Relaxed structures: Fm-3m Ir(100) on P63/mmc RhTe(10-10)

6 cells of Ir(100) on 2 of RhTe(10-10), with [001] along [1-210]; the film is strained by +4.5% and −1.0% in the plane and −1.0% along its normal. The learned potential PET-MAD placed the film on the substrate, for up to three pairs of terminations. DFT then relaxed up to 6 Å on each side of the interface, with the rest of the substrate held and the rest of the film rigid, and the same atoms of each slab alone.

The strained slab of Fm-3m Ir(100) alone (Ir42), relaxed in r2SCAN+rVV10:
42
Lattice="4.0058 0 0 0 11.3866 0 0 0 25.6" pbc="T T F"
Ir 3.283 0.446 7.208
Ir 1.28 2.344 7.208
Ir 3.283 4.242 7.208
Ir 1.28 6.14 7.208
Ir 3.283 8.037 7.208
Ir 1.28 9.935 7.208
Ir 1.28 0.446 8.988
Ir 3.283 2.344 8.988
Ir 1.28 4.242 8.988
Ir 3.283 6.14 8.988
Ir 1.28 8.037 8.988
Ir 3.283 9.935 8.988
Ir 3.283 0.446 10.919
Ir 1.28 2.344 10.919
Ir 3.283 4.242 10.919
Ir 1.28 6.14 10.919
Ir 3.283 8.037 10.919
Ir 1.28 9.935 10.919
Ir 1.28 0.446 12.799
Ir 3.282 2.344 12.799
Ir 1.28 4.242 12.799
Ir 3.282 6.14 12.799
Ir 1.28 8.037 12.799
Ir 3.282 9.935 12.799
Ir 3.284 0.446 14.709
Ir 1.281 2.344 14.709
Ir 3.284 4.241 14.709
Ir 1.281 6.139 14.709
Ir 3.284 8.037 14.709
Ir 1.281 9.935 14.709
Ir 1.282 0.445 16.619
Ir 3.284 2.343 16.619
Ir 1.282 4.241 16.619
Ir 3.284 6.138 16.619
Ir 1.282 8.036 16.619
Ir 3.284 9.934 16.619
Ir 3.288 0.445 18.409
Ir 1.285 2.343 18.409
Ir 3.288 4.24 18.409
Ir 1.285 6.138 18.409
Ir 3.288 8.036 18.409
Ir 1.285 9.934 18.409
